Relaxed crystal structures

Se2O5 (P21/c), relaxed in r2SCAN+rVV10:
{"group": "P2_1/c", "cell": {"a": 4.494, "b": 6.956, "c": 13.59, "beta": 92.37}, "sites": [["Se", "4e", 0.0015, 0.2033, 0.1291], ["Se", "4e", 0.1483, 0.2483, 0.8618], ["O", "4e", 0.2082, 0.6098, 0.8777], ["O", "4e", 0.2073, 0.154, 0.0384], ["O", "4e", 0.2062, 0.7567, 0.6408], ["O", "4e", 0.2332, 0.5167, 0.3446], ["O", "4e", 0.2476, 0.2103, 0.2294]]}

SeO2 (I4/m), relaxed in r2SCAN+rVV10:
{"group": "I4/m", "cell": {"a": 14.196, "c": 5.097}, "sites": [["Se", "8h", 0.5882, 0.1167, 0], ["Se", "8h", 0.1848, 0.6993, 0], ["O", "16i", 0.5942, 0.2059, 0.2509], ["O", "8h", 0.4747, 0.1013, 0], ["O", "8h", 0.2184, 0.8086, 0]]}

SeO3 (R-3c), relaxed in r2SCAN+rVV10:
{"group": "R-3c", "cell": {"a": 4.62, "c": 12.208}, "sites": [["Se", "6b", 0, 0, 0], ["O", "18e", 0.646, 0, 0.25]]}

SeO3 (R-3), relaxed in r2SCAN+rVV10:
{"group": "R-3", "cell": {"a": 4.738, "c": 14.206}, "sites": [["Se", "6c", 0, 0, 0.3332], ["O", "18f", 0.374, 0, 0.0722]]}

SeO2 (I4/m), relaxed in r2SCAN+rVV10:
{"group": "I4/m", "cell": {"a": 25.893, "c": 5.113}, "sites": [["Se", "8h", 0.5468, 0.0654, 0], ["Se", "8h", 0.0985, 0.6119, 0], ["Se", "8h", 0.6704, 0.1693, 0], ["Se", "8h", 0.219, 0.7151, 0], ["O", "16i", 0.5487, 0.1142, 0.2511], ["O", "16i", 0.7194, 0.1658, 0.2502], ["O", "8h", 0.4848, 0.0552, 0], ["O", "8h", 0.1154, 0.6722, 0], ["O", "8h", 0.6514, 0.1096, 0], ["O", "8h", 0.2798, 0.7303, 0]]}
